Relaxed crystal structures

Sc3InN (Pm-3m), relaxed in r2SCAN:
{"group": "Pm-3m", "cell": {"a": 4.455}, "sites": [["Sc", "3c", 0, 0.5, 0.5], ["In", "1a", 0, 0, 0], ["N", "1b", 0.5, 0.5, 0.5]]}

ScIrSi (Pnma), relaxed in r2SCAN:
{"group": "Pnma", "cell": {"a": 6.473, "b": 4.058, "c": 7.268}, "sites": [["Sc", "4c", 0.0096, 0.25, 0.1866], ["Ir", "4c", 0.1601, 0.25, 0.5602], ["Si", "4c", 0.2904, 0.25, 0.8797]]}

ScCuSi (Pnma), relaxed in r2SCAN:
{"group": "Pnma", "cell": {"a": 6.554, "b": 3.972, "c": 7.164}, "sites": [["Sc", "4c", 0.0066, 0.25, 0.197], ["Cu", "4c", 0.1592, 0.25, 0.5681], ["Si", "4c", 0.2738, 0.25, 0.8938]]}

Sc2BC2 (I4/mmm), relaxed in r2SCAN:
{"group": "I4/mmm", "cell": {"a": 3.334, "c": 10.655}, "sites": [["Sc", "4e", 0, 0, 0.3476], ["B", "2a", 0, 0, 0], ["C", "4e", 0, 0, 0.1386]]}

Sc2RuAl3 (P63/mmc), relaxed in r2SCAN:
{"group": "P6_3/mmc", "cell": {"a": 5.281, "c": 8.528}, "sites": [["Sc", "4f", "1/3", "2/3", 0.0546], ["Ru", "2a", 0, 0, 0], ["Al", "6h", 0.8353, 0.6706, 0.25]]}

ScPtSi (Pnma), relaxed in r2SCAN:
{"group": "Pnma", "cell": {"a": 6.608, "b": 4.139, "c": 7.271}, "sites": [["Sc", "4c", 0.0023, 0.25, 0.2012], ["Pt", "4c", 0.2995, 0.25, 0.9159], ["Si", "4c", 0.1913, 0.25, 0.5923]]}

ScRhGe (P-62m), relaxed in r2SCAN:
{"group": "P-62m", "cell": {"a": 6.664, "c": 3.837}, "sites": [["Sc", "3f", 0.4194, 0, 0], ["Rh", "3g", 0.7563, 0, 0.5], ["Ge", "1a", 0, 0, 0], ["Ge", "2d", "1/3", "2/3", 0.5]]}
